Relaxed structures: P63/m Nb3Te4(10-10) on Fm-3m Cu(100)

1 cell of Nb3Te4(10-10) on 6 of Cu(100), with [0001] along [001]; the film is strained by −0.4% and −2.2% in the plane and +1.2% along its normal. The learned potential PET-MAD placed the film on the substrate, for up to three pairs of terminations. DFT then relaxed up to 6 Å on each side of the interface, with the rest of the substrate held and the rest of the film rigid, and the same atoms of each slab alone.

The interface (42 Cu, 12 Nb and 16 Te atoms), relaxed in r2SCAN+rVV10:
70
Lattice="2.5239 2.5239 0 -7.5718 7.5718 0 0 0 43.2" pbc="T T F"
Cu 0 2.523 6.819
Cu 2.524 2.523 6.819
Cu -2.524 5.047 6.819
Cu 0 5.047 6.819
Cu -5.048 7.57 6.819
Cu -2.524 7.571 6.819
Cu 1.261 1.261 8.537
Cu -1.263 3.784 8.537
Cu 1.261 3.784 8.537
Cu -3.787 6.308 8.537
Cu -1.263 6.308 8.537
Cu -3.787 8.832 8.537
Cu 0.001 0.001 10.314
Cu -2.523 2.525 10.314
Cu 0.001 2.525 10.314
Cu -5.047 5.049 10.314
Cu -2.523 5.049 10.314
Cu -5.047 7.573 10.314
Cu -1.262 1.262 12.068
Cu 1.262 1.262 12.068
Cu -3.786 3.786 12.068
Cu -1.262 3.786 12.068
Cu -6.31 6.31 12.068
Cu -3.786 6.31 12.068
Cu -2.522 2.523 13.825
Cu 0.008 2.517 13.829
Cu -5.057 5.057 13.839
Cu -2.53 5.055 13.824
Cu -7.567 7.567 13.826
Cu -5.054 7.579 13.836
Cu -1.252 1.252 15.595
Cu 1.259 1.265 15.633
Cu -3.787 3.789 15.592
Cu -1.259 3.784 15.582
Cu -6.323 6.324 15.628
Cu -3.796 6.321 15.593
Cu -2.533 2.534 17.29
Cu -5.06 5.062 17.333
Cu 0.014 2.509 17.376
Cu -2.55 5.078 17.354
Cu -7.562 7.562 17.379
Cu -5.041 7.565 17.361
Nb -3.71 3.723 19.377
Te -1.684 1.696 19.604
Te -3.531 6.068 20.83
Nb -1.521 4.058 21.142
Te 0.249 2.272 22.788
Te -3.278 3.295 23.323
Te -6.293 6.305 23.391
Nb -3.569 6.108 23.857
Nb 1.943 3.096 24.822
Nb -0.938 3.486 25.003
Nb -5.523 5.546 25.967
Te -2.804 5.363 26.444
Te -5.818 8.35 26.505
Te -1.772 1.813 27.048
Nb -7.538 7.556 28.684
Te -3.057 8.097 29.002
Te 0.273 2.269 30.245
Nb -5.338 7.863 30.566
Te -3.599 6.127 32.312
Te -2.593 2.6 32.604
Te -7.131 7.138 32.738
Nb 0.139 2.392 33.191
Nb -4.379 4.381 34.334
Nb -4.85 7.381 34.454
Nb -1.922 1.934 35.163
Te 0.76 1.774 35.895
Te -2.082 4.611 36.127
Te -5.652 5.661 36.443

The strained slab of P63/m Nb3Te4(10-10) alone (12 Nb and 16 Te atoms), relaxed in r2SCAN+rVV10:
28
Lattice="2.5239 2.5239 0 -7.5718 7.5718 0 0 0 30.24" pbc="T T F"
Te -1.776 1.792 6.606
Nb -3.675 3.694 6.601
Te -3.53 6.073 7.962
Nb -1.523 4.064 8.251
Te 0.241 2.284 9.96
Te -3.284 3.306 10.497
Te -6.297 6.313 10.56
Nb -3.578 6.121 11.043
Nb 1.933 3.11 11.997
Nb -0.949 3.501 12.178
Nb -5.534 5.56 13.143
Te -2.814 5.377 13.619
Te -5.828 8.364 13.68
Te -1.782 1.827 14.223
Nb -7.549 7.571 15.859
Te -3.067 8.111 16.178
Te 0.263 2.283 17.42
Nb -5.348 7.877 17.742
Te -3.61 6.141 19.487
Te -2.603 2.615 19.779
Te -7.141 7.152 19.913
Nb 0.129 2.406 20.367
Nb -4.39 4.395 21.51
Nb -4.86 7.395 21.629
Nb -1.933 1.948 22.339
Te 0.749 1.788 23.07
Te -2.092 4.625 23.302
Te -5.663 5.675 23.619

The interface (42 Cu, 12 Nb and 16 Te atoms), relaxed in r2SCAN+rVV10:
70
Lattice="2.5239 2.5239 0 -7.5718 7.5718 0 0 0 43.2" pbc="T T F"
Cu 0 2.523 6.902
Cu 2.524 2.523 6.902
Cu -2.524 5.047 6.902
Cu 0 5.047 6.902
Cu -5.048 7.57 6.902
Cu -2.524 7.571 6.902
Cu 1.261 1.261 8.62
Cu -1.263 3.784 8.62
Cu 1.261 3.784 8.62
Cu -3.787 6.308 8.62
Cu -1.263 6.308 8.62
Cu -3.787 8.832 8.62
Cu 0.001 0.001 10.398
Cu -2.523 2.525 10.398
Cu 0.001 2.525 10.398
Cu -5.047 5.049 10.398
Cu -2.523 5.049 10.398
Cu -5.047 7.573 10.398
Cu -1.262 1.262 12.152
Cu 1.262 1.262 12.152
Cu -3.786 3.786 12.152
Cu -1.262 3.786 12.152
Cu -6.31 6.31 12.152
Cu -3.786 6.31 12.152
Cu -0.027 0.029 13.918
Cu -2.497 2.499 13.92
Cu -0.001 2.526 13.94
Cu -5.044 5.046 13.901
Cu -2.5 5.026 13.902
Cu -5.07 7.596 13.897
Cu -3.79 6.318 15.604
Cu 1.23 1.298 15.721
Cu -3.728 3.731 15.666
Cu -1.223 3.751 15.733
Cu -6.36 6.364 15.658
Cu -1.259 1.263 15.8
Cu -5.045 5.05 17.229
Cu -2.519 5.047 17.385
Cu -5.05 7.58 17.392
Cu -0.035 0.041 17.558
Cu -2.485 2.491 17.57
Cu 0.013 2.516 17.676
Te -1.391 3.933 19.703
Te -4.947 4.971 19.661
Te -5.932 8.477 19.713
Nb -1.168 1.187 20.239
Nb -3.295 5.844 21.61
Nb -6.236 6.26 21.687
Nb -0.676 3.222 22.345
Te -0.508 0.53 22.876
Te -3.429 3.454 23.086
Te -4.54 7.09 23.739
Nb -2.65 5.205 25.23
Te -0.692 3.222 25.549
Te -4.934 4.966 26.791
Nb -2.973 2.988 27.113
Te 1.36 3.675 28.752
Te -2.166 4.712 29.291
Te -5.175 7.698 29.359
Nb -4.979 4.988 29.834
Nb 0.522 2.007 30.795
Nb -2.36 2.397 30.976
Nb -4.424 6.964 31.948
Te -4.232 4.25 32.434
Te -7.237 7.251 32.478
Te -0.672 3.228 33.012
Nb 1.131 1.415 34.699
Te -4.421 6.952 35.03
Te -1.175 1.196 36.349
Nb -6.854 6.864 36.346

The strained slab of P63/m Nb3Te4(10-10) alone (12 Nb and 16 Te atoms), relaxed in r2SCAN+rVV10:
28
Lattice="2.5239 2.5239 0 -7.5718 7.5718 0 0 0 30.24" pbc="T T F"
Te -4.911 4.948 6.574
Te -5.927 8.49 6.957
Te -1.211 3.774 7.202
Nb -1.043 1.081 7.893
Nb -3.158 5.72 8.584
Nb -6.149 6.189 8.712
Nb -0.558 3.119 9.887
Te -3.393 3.431 10.311
Te -0.342 0.378 10.449
Te -4.384 6.949 10.747
Nb -2.662 5.231 12.499
Te -0.704 3.248 12.818
Te -4.946 4.992 14.06
Nb -2.985 3.014 14.382
Te -1.176 1.177 16.021
Te -2.178 4.739 16.56
Te -5.187 7.724 16.628
Nb -4.991 5.014 17.103
Nb 0.51 2.033 18.064
Nb -2.372 2.423 18.245
Nb -4.436 6.99 19.217
Te -4.244 4.276 19.703
Te -7.249 7.277 19.747
Te -0.684 3.254 20.281
Nb 1.119 1.441 21.968
Te -4.433 6.978 22.299
Te -1.187 1.222 23.618
Nb -6.866 6.89 23.615
